Relaxed structures from a DFT study of a neutral As atom on Si's site in H-covered Si(001)-2×1, strained by +3.0% in its plane

They can include metastable forms and reference structures, such as a clean host or a free molecule. Learned potentials proposed many of the starting structures, and made any amorphous part.

A slab (AsH48Si223, net moment 1 μB), relaxed in r2SCAN+rVV10 with the first 64 atoms held:
272
Lattice="15.836 0 0 0 15.836 0 0 0 32.5" pbc="T T F"
H 1.154 1.98 6
H 2.805 1.98 6
H 5.113 1.98 6
H 6.764 1.98 6
H 9.072 1.98 6
H 10.723 1.98 6
H 13.031 1.98 6
H 14.682 1.98 6
H 1.154 5.939 6
H 2.805 5.939 6
H 5.113 5.939 6
H 6.764 5.939 6
H 9.072 5.939 6
H 10.723 5.939 6
H 13.031 5.939 6
H 14.682 5.939 6
H 1.154 9.898 6
H 2.805 9.898 6
H 5.113 9.898 6
H 6.764 9.898 6
H 9.072 9.898 6
H 10.723 9.898 6
H 13.031 9.898 6
H 14.682 9.898 6
H 1.154 13.857 6
H 2.805 13.857 6
H 5.113 13.857 6
H 6.764 13.857 6
H 9.072 13.857 6
H 10.723 13.857 6
H 13.031 13.857 6
H 14.682 13.857 6
Si 0 1.98 6.942
Si 3.959 1.98 6.942
Si 7.918 1.98 6.942
Si 11.877 1.98 6.942
Si 0 5.939 6.942
Si 3.959 5.939 6.942
Si 7.918 5.939 6.942
Si 11.877 5.939 6.942
Si 0 9.898 6.942
Si 3.959 9.898 6.942
Si 7.918 9.898 6.942
Si 11.877 9.898 6.942
Si 0 13.857 6.942
Si 3.959 13.857 6.942
Si 7.918 13.857 6.942
Si 11.877 13.857 6.942
Si 0 0 8.273
Si 3.959 0 8.273
Si 7.918 0 8.273
Si 11.877 0 8.273
Si 0 3.959 8.273
Si 3.959 3.959 8.273
Si 7.918 3.959 8.273
Si 11.877 3.959 8.273
Si 0 7.918 8.273
Si 3.959 7.918 8.273
Si 7.918 7.918 8.273
Si 11.877 7.918 8.273
Si 0 11.877 8.273
Si 3.959 11.877 8.273
Si 7.918 11.877 8.273
Si 11.877 11.877 8.273
Si 1.98 0 9.597
Si 5.939 0 9.604
Si 9.897 0 9.597
Si 13.857 0 9.604
Si 1.98 3.959 9.597
Si 5.939 3.959 9.604
Si 9.897 3.959 9.597
Si 13.857 3.959 9.604
Si 1.98 7.918 9.597
Si 5.939 7.918 9.604
Si 9.898 7.918 9.597
Si 13.856 7.918 9.604
Si 1.98 11.877 9.597
Si 5.939 11.877 9.604
Si 9.897 11.877 9.597
Si 13.856 11.877 9.604
Si 1.98 1.98 10.921
Si 5.939 1.98 10.934
Si 9.898 1.98 10.922
Si 13.857 1.98 10.934
Si 1.98 5.939 10.922
Si 5.939 5.939 10.934
Si 9.898 5.939 10.922
Si 13.857 5.939 10.934
Si 1.979 9.897 10.922
Si 5.939 9.897 10.934
Si 9.898 9.897 10.922
Si 13.856 9.897 10.934
Si 1.98 13.856 10.921
Si 5.938 13.856 10.934
Si 9.897 13.856 10.922
Si 13.857 13.856 10.934
Si 0.008 1.979 12.255
Si 3.951 1.98 12.255
Si 7.925 1.979 12.256
Si 11.87 1.98 12.256
Si 0.008 5.938 12.256
Si 3.951 5.939 12.256
Si 7.926 5.938 12.256
Si 11.87 5.939 12.256
Si 0.008 9.897 12.256
Si 3.951 9.898 12.256
Si 7.926 9.897 12.256
Si 11.869 9.898 12.256
Si 0.008 13.856 12.255
Si 3.951 13.857 12.255
Si 7.925 13.856 12.256
Si 11.87 13.856 12.256
Si 0.012 0 13.582
Si 3.948 0 13.583
Si 7.928 0 13.584
Si 11.867 0 13.583
Si 0.011 3.959 13.583
Si 3.948 3.959 13.583
Si 7.928 3.959 13.584
Si 11.867 3.959 13.584
Si 0.01 7.918 13.584
Si 3.948 7.918 13.584
Si 7.929 7.918 13.584
Si 11.867 7.918 13.584
Si 0.01 11.876 13.583
Si 3.948 11.877 13.583
Si 7.928 11.877 13.584
Si 11.867 11.877 13.584
Si 1.98 0 14.934
Si 5.938 0 14.885
Si 9.898 0 14.934
Si 13.858 0 14.884
Si 1.979 3.959 14.934
Si 5.938 3.959 14.886
Si 9.898 3.959 14.935
Si 13.857 3.959 14.886
Si 1.979 7.918 14.934
Si 5.938 7.918 14.886
Si 9.898 7.918 14.935
Si 13.857 7.918 14.887
Si 1.979 11.877 14.934
Si 5.938 11.877 14.886
Si 9.898 11.877 14.935
Si 13.857 11.877 14.886
Si 5.937 1.979 16.203
Si 13.858 1.978 16.201
Si 5.937 5.938 16.203
Si 13.858 5.938 16.203
Si 5.937 9.898 16.203
Si 13.857 9.898 16.204
Si 5.937 13.857 16.203
Si 13.858 13.857 16.201
Si 1.979 1.979 16.272
Si 9.898 1.979 16.273
Si 1.979 5.938 16.272
Si 9.898 5.938 16.273
Si 1.979 9.898 16.272
Si 9.898 9.898 16.273
Si 1.98 13.856 16.272
Si 9.898 13.857 16.273
Si 3.996 1.978 17.562
Si 7.88 1.976 17.561
Si 11.917 1.975 17.56
Si 15.799 1.979 17.562
Si 3.995 5.937 17.562
Si 7.88 5.936 17.56
Si 11.915 5.937 17.562
Si 15.799 5.938 17.563
Si 3.995 9.899 17.562
Si 7.88 9.9 17.56
Si 11.915 9.899 17.562
Si 15.799 9.898 17.563
Si 3.996 13.859 17.562
Si 7.88 13.859 17.561
Si 11.917 13.86 17.56
Si 15.799 13.857 17.562
Si 4.007 0 18.891
Si 7.867 0 18.892
Si 11.929 0 18.891
Si 15.786 0 18.89
Si 4.004 3.958 18.889
Si 7.865 3.957 18.885
Si 11.935 3.954 18.884
Si 15.786 3.958 18.889
Si 4.002 7.918 18.887
Si 7.865 7.918 18.883
Si 11.932 7.918 18.886
Si 15.786 7.918 18.889
Si 4.004 11.878 18.889
Si 7.865 11.879 18.885
Si 11.935 11.882 18.884
Si 15.786 11.878 18.89
Si 1.979 0 20.104
Si 9.898 0 20.102
Si 9.9 3.938 20.087
Si 1.978 3.956 20.104
Si 1.977 7.918 20.105
Si 9.897 7.918 20.089
Si 1.977 11.88 20.104
Si 9.9 11.898 20.087
Si 5.937 0 20.322
Si 13.857 0 20.322
Si 5.939 3.949 20.317
Si 13.858 3.952 20.321
Si 5.937 7.918 20.312
Si 13.856 7.918 20.321
Si 5.939 11.886 20.317
Si 13.858 11.883 20.321
Si 9.915 5.924 21.338
Si 9.915 9.912 21.338
Si 1.978 1.978 21.386
Si 9.899 1.974 21.38
Si 1.976 5.937 21.382
Si 1.975 9.899 21.382
Si 1.978 13.858 21.386
Si 9.899 13.862 21.379
Si 5.934 1.977 21.695
Si 13.859 1.977 21.695
Si 5.91 5.938 21.676
Si 13.866 5.937 21.685
Si 5.909 9.898 21.675
Si 13.865 9.899 21.685
Si 5.934 13.859 21.695
Si 13.859 13.859 21.695
Si 8.052 5.827 22.789
Si 8.051 10.01 22.79
Si 0.133 1.977 22.879
Si 3.823 1.977 22.879
Si 8.051 1.964 22.866
Si 11.744 1.97 22.87
Si 0.134 5.936 22.88
Si 3.814 5.935 22.884
Si 11.74 5.904 22.85
Si 0.134 9.9 22.88
Si 3.814 9.9 22.883
Si 11.74 9.933 22.851
Si 0.134 13.859 22.879
Si 3.823 13.858 22.878
Si 8.051 13.872 22.865
Si 11.744 13.867 22.87
As 8.703 7.917 23.882
Si 8.692 0 24.045
Si 11.105 0 24.046
Si 8.7 3.925 24.049
Si 11.109 3.942 24.044
Si 11.16 7.918 23.972
Si 8.7 11.912 24.05
Si 11.109 11.895 24.044
Si 0.77 0 24.054
Si 3.188 0 24.054
Si 0.768 3.956 24.054
Si 3.186 3.953 24.055
Si 0.766 7.918 24.051
Si 3.184 7.918 24.052
Si 0.768 11.88 24.053
Si 3.186 11.882 24.055
H 8.239 7.915 25.319
H 8.17 3.983 25.445
H 11.436 7.917 25.439
H 8.17 11.854 25.445
H 0.276 0 25.465
H 3.684 0 25.464
H 8.186 0 25.451
H 11.605 0 25.454
H 0.273 3.959 25.464
H 3.682 3.959 25.465
H 11.609 3.97 25.452
H 0.275 7.918 25.462
H 3.678 7.919 25.463
H 0.274 11.876 25.464
H 3.682 11.877 25.464
H 11.609 11.868 25.452

A slab (AsH48Si223, net moment 1 μB), relaxed in r2SCAN+rVV10 with the first 64 atoms held:
272
Lattice="15.836 0 0 0 15.836 0 0 0 32.5" pbc="T T F"
H 1.154 1.98 6
H 2.805 1.98 6
H 5.113 1.98 6
H 6.764 1.98 6
H 9.072 1.98 6
H 10.723 1.98 6
H 13.031 1.98 6
H 14.682 1.98 6
H 1.154 5.939 6
H 2.805 5.939 6
H 5.113 5.939 6
H 6.764 5.939 6
H 9.072 5.939 6
H 10.723 5.939 6
H 13.031 5.939 6
H 14.682 5.939 6
H 1.154 9.898 6
H 2.805 9.898 6
H 5.113 9.898 6
H 6.764 9.898 6
H 9.072 9.898 6
H 10.723 9.898 6
H 13.031 9.898 6
H 14.682 9.898 6
H 1.154 13.857 6
H 2.805 13.857 6
H 5.113 13.857 6
H 6.764 13.857 6
H 9.072 13.857 6
H 10.723 13.857 6
H 13.031 13.857 6
H 14.682 13.857 6
Si 0 1.98 6.942
Si 3.959 1.98 6.942
Si 7.918 1.98 6.942
Si 11.877 1.98 6.942
Si 0 5.939 6.942
Si 3.959 5.939 6.942
Si 7.918 5.939 6.942
Si 11.877 5.939 6.942
Si 0 9.898 6.942
Si 3.959 9.898 6.942
Si 7.918 9.898 6.942
Si 11.877 9.898 6.942
Si 0 13.857 6.942
Si 3.959 13.857 6.942
Si 7.918 13.857 6.942
Si 11.877 13.857 6.942
Si 0 0 8.273
Si 3.959 0 8.273
Si 7.918 0 8.273
Si 11.877 0 8.273
Si 0 3.959 8.273
Si 3.959 3.959 8.273
Si 7.918 3.959 8.273
Si 11.877 3.959 8.273
Si 0 7.918 8.273
Si 3.959 7.918 8.273
Si 7.918 7.918 8.273
Si 11.877 7.918 8.273
Si 0 11.877 8.273
Si 3.959 11.877 8.273
Si 7.918 11.877 8.273
Si 11.877 11.877 8.273
Si 1.979 0 9.597
Si 5.939 0 9.604
Si 9.898 0 9.597
Si 13.857 0 9.604
Si 1.98 3.959 9.597
Si 5.939 3.959 9.604
Si 9.898 3.959 9.597
Si 13.857 3.959 9.604
Si 1.979 7.918 9.597
Si 5.939 7.918 9.604
Si 9.898 7.918 9.597
Si 13.856 7.918 9.604
Si 1.979 11.877 9.597
Si 5.939 11.877 9.604
Si 9.898 11.877 9.597
Si 13.857 11.877 9.604
Si 1.979 1.98 10.922
Si 5.939 1.98 10.934
Si 9.898 1.98 10.922
Si 13.856 1.979 10.934
Si 1.979 5.938 10.922
Si 5.939 5.939 10.934
Si 9.898 5.939 10.922
Si 13.856 5.938 10.934
Si 1.979 9.897 10.922
Si 5.939 9.897 10.934
Si 9.898 9.898 10.922
Si 13.856 9.897 10.934
Si 1.979 13.857 10.922
Si 5.939 13.857 10.935
Si 9.898 13.857 10.922
Si 13.856 13.857 10.934
Si 0.007 1.979 12.255
Si 3.952 1.979 12.255
Si 7.926 1.979 12.256
Si 11.87 1.979 12.256
Si 0.007 5.938 12.255
Si 3.952 5.939 12.255
Si 7.926 5.938 12.255
Si 11.87 5.939 12.256
Si 0.007 9.897 12.255
Si 3.951 9.898 12.255
Si 7.926 9.898 12.255
Si 11.87 9.898 12.256
Si 0.007 13.856 12.256
Si 3.951 13.857 12.255
Si 7.926 13.856 12.256
Si 11.87 13.857 12.256
Si 0.01 0 13.584
Si 3.948 0 13.583
Si 7.929 0 13.584
Si 11.867 0 13.584
Si 0.01 3.959 13.583
Si 3.948 3.959 13.582
Si 7.929 3.959 13.583
Si 11.867 3.959 13.583
Si 0.01 7.918 13.583
Si 3.948 7.918 13.582
Si 7.929 7.918 13.583
Si 11.867 7.918 13.584
Si 0.009 11.876 13.584
Si 3.948 11.877 13.583
Si 7.929 11.877 13.584
Si 11.867 11.877 13.584
Si 1.979 0 14.932
Si 5.938 -0.001 14.885
Si 9.899 -0.001 14.934
Si 13.856 0 14.887
Si 1.979 3.959 14.932
Si 5.938 3.958 14.884
Si 9.898 3.958 14.934
Si 13.856 3.959 14.887
Si 1.979 7.918 14.932
Si 5.938 7.919 14.884
Si 9.898 7.919 14.934
Si 13.856 7.918 14.887
Si 1.979 11.878 14.932
Si 5.938 11.878 14.885
Si 9.898 11.878 14.934
Si 13.856 11.876 14.887
Si 5.938 1.979 16.201
Si 13.856 1.981 16.205
Si 5.938 5.939 16.2
Si 13.857 5.938 16.204
Si 5.938 9.898 16.201
Si 13.856 9.896 16.205
Si 5.938 13.857 16.203
Si 13.857 13.856 16.203
Si 1.978 1.979 16.27
Si 9.9 1.979 16.272
Si 1.978 5.938 16.269
Si 9.9 5.939 16.271
Si 1.978 9.898 16.27
Si 9.899 9.898 16.272
Si 1.978 13.857 16.271
Si 9.899 13.857 16.273
Si 3.995 1.974 17.559
Si 7.882 1.974 17.559
Si 11.913 1.977 17.566
Si 15.8 1.977 17.563
Si 3.996 5.939 17.558
Si 7.881 5.939 17.556
Si 11.915 5.938 17.563
Si 15.8 5.939 17.562
Si 3.995 9.903 17.559
Si 7.882 9.903 17.559
Si 11.914 9.9 17.565
Si 15.8 9.899 17.563
Si 3.995 13.856 17.559
Si 7.881 13.857 17.561
Si 11.916 13.857 17.562
Si 15.799 13.857 17.562
Si 15.785 -0.001 18.889
Si 4.001 3.958 18.881
Si 7.869 3.958 18.876
Si 11.932 3.96 18.889
Si 15.788 3.959 18.888
Si 4 7.919 18.881
Si 7.869 7.919 18.876
Si 11.932 7.917 18.889
Si 15.787 7.918 18.888
Si 4.007 11.88 18.888
Si 7.868 11.88 18.888
Si 11.93 11.88 18.89
Si 15.786 11.878 18.89
Si 4.006 15.834 18.888
Si 7.868 15.833 18.888
Si 11.929 15.833 18.89
Si 9.893 3.937 20.095
Si 1.98 3.955 20.104
Si 1.979 7.922 20.104
Si 9.892 7.94 20.095
Si 1.979 11.88 20.102
Si 9.898 11.887 20.099
Si 1.978 15.833 20.102
Si 9.898 15.826 20.099
Si 5.941 3.935 20.302
Si 13.86 3.955 20.322
Si 5.94 7.941 20.302
Si 13.859 7.922 20.322
Si 5.937 11.885 20.317
Si 13.858 11.881 20.323
Si 5.937 15.828 20.317
Si 13.858 15.832 20.323
Si 9.962 5.939 21.323
Si 1.978 1.976 21.382
Si 9.903 1.965 21.371
Si 1.982 5.938 21.376
Si 1.978 9.901 21.382
Si 9.902 9.912 21.371
Si 1.979 13.856 21.386
Si 9.899 13.857 21.381
Si 5.871 5.938 21.615
Si 5.928 1.969 21.687
Si 13.861 1.976 21.692
Si 13.873 5.939 21.681
Si 5.927 9.908 21.687
Si 13.861 9.901 21.691
Si 5.938 13.856 21.694
Si 13.857 13.857 21.697
Si 8.047 1.952 22.846
As 8.064 5.939 22.822
Si 8.047 9.925 22.846
Si 0.136 1.976 22.878
Si 3.822 1.973 22.875
Si 11.744 1.967 22.865
Si 0.142 5.938 22.88
Si 3.818 5.938 22.893
Si 11.759 5.938 22.869
Si 0.135 9.901 22.878
Si 3.821 9.903 22.875
Si 11.743 9.91 22.865
Si 0.134 13.856 22.878
Si 3.826 13.856 22.876
Si 8.053 13.856 22.87
Si 11.742 13.856 22.874
Si 8.72 3.903 24.007
Si 11.124 3.952 24.022
Si 11.124 7.925 24.023
Si 8.72 7.973 24.007
Si 8.692 11.882 24.043
Si 11.105 11.88 24.045
Si 8.692 15.831 24.043
Si 11.105 15.833 24.045
Si 3.19 3.949 24.053
Si 0.772 3.956 24.051
Si 0.772 7.921 24.051
Si 3.19 7.927 24.053
Si 0.771 11.879 24.053
Si 3.189 11.88 24.053
Si 0.772 15.834 24.054
Si 3.189 15.832 24.053
H 8.183 0.011 25.448
H 11.58 3.974 25.444
H 8.146 4.077 25.373
H 8.146 7.8 25.373
H 11.581 7.902 25.445
H 8.183 11.865 25.448
H 0.278 0.001 25.464
H 3.688 0.001 25.461
H 11.603 0.007 25.453
H 0.28 3.959 25.462
H 3.688 3.955 25.462
H 0.281 7.916 25.462
H 3.687 7.921 25.462
H 0.278 11.875 25.464
H 3.688 11.875 25.461
H 11.603 11.869 25.454

A slab (AsH48Si223, net moment 0.9 μB), relaxed in r2SCAN+rVV10 with the first 64 atoms held:
272
Lattice="15.836 0 0 0 15.836 0 0 0 32.5" pbc="T T F"
H 1.154 1.98 6
H 2.805 1.98 6
H 5.113 1.98 6
H 6.764 1.98 6
H 9.072 1.98 6
H 10.723 1.98 6
H 13.031 1.98 6
H 14.682 1.98 6
H 1.154 5.939 6
H 2.805 5.939 6
H 5.113 5.939 6
H 6.764 5.939 6
H 9.072 5.939 6
H 10.723 5.939 6
H 13.031 5.939 6
H 14.682 5.939 6
H 1.154 9.898 6
H 2.805 9.898 6
H 5.113 9.898 6
H 6.764 9.898 6
H 9.072 9.898 6
H 10.723 9.898 6
H 13.031 9.898 6
H 14.682 9.898 6
H 1.154 13.857 6
H 2.805 13.857 6
H 5.113 13.857 6
H 6.764 13.857 6
H 9.072 13.857 6
H 10.723 13.857 6
H 13.031 13.857 6
H 14.682 13.857 6
Si 0 1.98 6.942
Si 3.959 1.98 6.942
Si 7.918 1.98 6.942
Si 11.877 1.98 6.942
Si 0 5.939 6.942
Si 3.959 5.939 6.942
Si 7.918 5.939 6.942
Si 11.877 5.939 6.942
Si 0 9.898 6.942
Si 3.959 9.898 6.942
Si 7.918 9.898 6.942
Si 11.877 9.898 6.942
Si 0 13.857 6.942
Si 3.959 13.857 6.942
Si 7.918 13.857 6.942
Si 11.877 13.857 6.942
Si 0 0 8.273
Si 3.959 0 8.273
Si 7.918 0 8.273
Si 11.877 0 8.273
Si 0 3.959 8.273
Si 3.959 3.959 8.273
Si 7.918 3.959 8.273
Si 11.877 3.959 8.273
Si 0 7.918 8.273
Si 3.959 7.918 8.273
Si 7.918 7.918 8.273
Si 11.877 7.918 8.273
Si 0 11.877 8.273
Si 3.959 11.877 8.273
Si 7.918 11.877 8.273
Si 11.877 11.877 8.273
Si 1.98 0 9.597
Si 5.939 0 9.604
Si 9.897 0 9.597
Si 13.857 0 9.604
Si 1.98 3.959 9.597
Si 5.939 3.959 9.604
Si 9.897 3.959 9.597
Si 13.857 3.959 9.604
Si 1.98 7.918 9.597
Si 5.939 7.918 9.604
Si 9.898 7.918 9.597
Si 13.857 7.918 9.604
Si 1.98 11.877 9.597
Si 5.938 11.877 9.604
Si 9.897 11.877 9.597
Si 13.857 11.877 9.604
Si 1.979 1.98 10.921
Si 5.939 1.98 10.934
Si 9.898 1.98 10.921
Si 13.857 1.98 10.934
Si 1.979 5.938 10.922
Si 5.939 5.939 10.934
Si 9.898 5.939 10.922
Si 13.857 5.938 10.934
Si 1.979 9.898 10.921
Si 5.939 9.897 10.934
Si 9.898 9.898 10.921
Si 13.856 9.897 10.934
Si 1.98 13.857 10.922
Si 5.939 13.857 10.935
Si 9.897 13.857 10.922
Si 13.856 13.857 10.935
Si 0.008 1.979 12.255
Si 3.951 1.98 12.255
Si 7.926 1.979 12.255
Si 11.869 1.98 12.255
Si 0.008 5.938 12.255
Si 3.951 5.939 12.255
Si 7.926 5.938 12.255
Si 11.87 5.939 12.256
Si 0.008 9.897 12.255
Si 3.951 9.898 12.255
Si 7.926 9.897 12.255
Si 11.869 9.898 12.255
Si 0.008 13.857 12.256
Si 3.951 13.857 12.256
Si 7.926 13.856 12.256
Si 11.869 13.856 12.256
Si 0.01 0 13.583
Si 3.948 0.001 13.583
Si 7.929 0 13.583
Si 11.866 0.001 13.583
Si 0.01 3.959 13.583
Si 3.948 3.959 13.583
Si 7.93 3.959 13.583
Si 11.867 3.959 13.583
Si 0.01 7.918 13.583
Si 3.947 7.918 13.583
Si 7.93 7.918 13.583
Si 11.867 7.918 13.583
Si 0.011 11.876 13.583
Si 3.948 11.877 13.583
Si 7.93 11.876 13.583
Si 11.866 11.877 13.583
Si 1.979 0 14.934
Si 5.938 0 14.885
Si 9.898 0 14.934
Si 13.856 -0.001 14.885
Si 1.979 3.958 14.933
Si 5.939 3.958 14.882
Si 9.899 3.958 14.933
Si 13.857 3.959 14.885
Si 1.979 7.919 14.933
Si 5.938 7.919 14.882
Si 9.898 7.919 14.933
Si 13.856 7.918 14.885
Si 1.98 11.877 14.934
Si 5.939 11.877 14.885
Si 9.898 11.877 14.934
Si 13.857 11.878 14.884
Si 5.939 1.981 16.201
Si 13.857 1.979 16.2
Si 5.939 5.939 16.196
Si 13.857 5.939 16.201
Si 5.939 9.897 16.201
Si 13.856 9.898 16.2
Si 5.939 13.857 16.202
Si 13.856 13.857 16.202
Si 1.975 1.98 16.273
Si 9.902 1.98 16.273
Si 1.975 5.939 16.27
Si 9.902 5.939 16.27
Si 1.975 9.897 16.273
Si 9.902 9.897 16.273
Si 1.977 13.857 16.272
Si 9.9 13.857 16.272
Si 3.998 1.975 17.558
Si 7.879 1.976 17.559
Si 11.919 1.977 17.561
Si 15.795 1.977 17.561
Si 3.995 5.939 17.55
Si 7.882 5.938 17.551
Si 11.917 5.939 17.561
Si 15.797 5.938 17.561
Si 3.998 9.902 17.559
Si 7.879 9.902 17.559
Si 11.918 9.9 17.561
Si 15.795 9.9 17.561
Si 3.995 13.857 17.559
Si 7.882 13.857 17.559
Si 11.916 13.857 17.563
Si 15.797 13.856 17.562
Si 4.007 -0.001 18.888
Si 7.871 -0.001 18.888
Si 11.931 0 18.89
Si 15.784 -0.001 18.89
Si 3.994 3.962 18.877
Si 7.883 3.962 18.878
Si 11.935 3.957 18.885
Si 15.778 3.957 18.885
Si 3.995 7.915 18.877
Si 7.884 7.915 18.878
Si 11.936 7.92 18.885
Si 15.779 7.92 18.885
Si 4.006 11.878 18.888
Si 7.87 11.878 18.888
Si 11.93 11.878 18.89
Si 15.782 11.877 18.89
Si 1.97 3.95 20.095
Si 9.906 3.951 20.096
Si 1.971 7.926 20.095
Si 9.907 7.927 20.096
Si 1.977 11.88 20.099
Si 9.899 11.881 20.1
Si 1.978 15.832 20.099
Si 9.9 15.834 20.1
Si 13.857 0 20.325
Si 5.938 3.887 20.273
Si 13.857 3.957 20.324
Si 13.857 7.919 20.324
Si 5.939 7.99 20.273
Si 5.938 11.884 20.312
Si 13.857 11.877 20.325
Si 5.939 15.83 20.313
Si 1.954 5.938 21.35
Si 1.977 1.974 21.379
Si 9.9 1.975 21.38
Si 9.923 5.939 21.351
Si 1.977 9.902 21.379
Si 9.901 9.903 21.379
Si 1.979 13.856 21.381
Si 9.899 13.857 21.381
Si 5.939 1.96 21.7
Si 13.857 1.98 21.695
As 5.939 5.938 21.679
Si 13.857 5.939 21.694
Si 5.939 9.918 21.7
Si 13.857 9.897 21.695
Si 5.939 13.857 21.692
Si 13.857 13.856 21.696
Si 0.136 1.975 22.877
Si 3.825 1.966 22.867
Si 8.052 1.967 22.868
Si 11.742 1.975 22.877
Si 0.138 5.938 22.871
Si 3.75 5.938 22.88
Si 8.128 5.938 22.882
Si 11.74 5.938 22.871
Si 0.136 9.902 22.876
Si 3.825 9.91 22.867
Si 8.053 9.911 22.867
Si 11.742 9.901 22.877
Si 0.136 13.856 22.875
Si 3.825 13.856 22.87
Si 8.052 13.857 22.87
Si 11.742 13.857 22.875
Si 3.201 3.941 24.045
Si 8.677 3.942 24.046
Si 0.781 3.959 24.039
Si 11.097 3.959 24.04
Si 0.781 7.918 24.039
Si 3.201 7.935 24.044
Si 8.677 7.936 24.046
Si 11.097 7.918 24.04
Si 0.773 11.881 24.049
Si 3.19 11.884 24.048
Si 8.688 11.884 24.048
Si 11.104 11.88 24.049
Si 0.773 15.833 24.049
Si 3.19 15.829 24.048
Si 8.687 15.829 24.049
Si 11.104 15.832 24.049
H 3.709 3.97 25.449
H 8.169 3.97 25.45
H 3.709 7.906 25.448
H 8.169 7.907 25.45
H 0.281 -0.001 25.46
H 3.692 0.001 25.455
H 8.185 0 25.456
H 11.597 0 25.46
H 0.306 3.969 25.456
H 11.572 3.97 25.456
H 0.306 7.906 25.456
H 11.572 7.907 25.456
H 0.281 11.877 25.46
H 3.692 11.876 25.455
H 8.185 11.876 25.455
H 11.597 11.877 25.46
